Relaxed crystal structures

Sr2Sn3O8 (P63mc), relaxed in r2SCAN:
{"group": "P6_3mc", "cell": {"a": 6.429, "c": 11.265}, "sites": [["Sr", "2b", "1/3", "2/3", 0], ["Sr", "2b", "1/3", "2/3", 0.3971], ["Sn", "6c", 0.1644, 0.8356, 0.6816], ["O", "2a", 0, 0, 0.083], ["O", "2b", "1/3", "2/3", 0.7815], ["O", "6c", 0.1568, 0.8432, 0.2706], ["O", "6c", 0.4758, 0.5242, 0.5818]]}

SrSnO3 (Pm-3m), relaxed in r2SCAN:
{"group": "Pm-3m", "cell": {"a": 4.06}, "sites": [["Sr", "1a", 0, 0, 0], ["Sn", "1b", 0.5, 0.5, 0.5], ["O", "3c", 0, 0.5, 0.5]]}

Li2SnTeO6 (Pnn2), relaxed in r2SCAN:
{"group": "Pnn2", "cell": {"a": 4.915, "b": 5.208, "c": 8.541}, "sites": [["Li", "2a", 0, 0, 0], ["Li", "2b", 0, 0.5, 0.3814], ["Sn", "2a", 0, 0, 0.5929], ["Te", "2b", 0, 0.5, 0.7837], ["O", "4c", 0.208, 0.1886, 0.7765], ["O", "4c", 0.2069, 0.6615, 0.6152], ["O", "4c", 0.266, 0.1601, 0.4362]]}
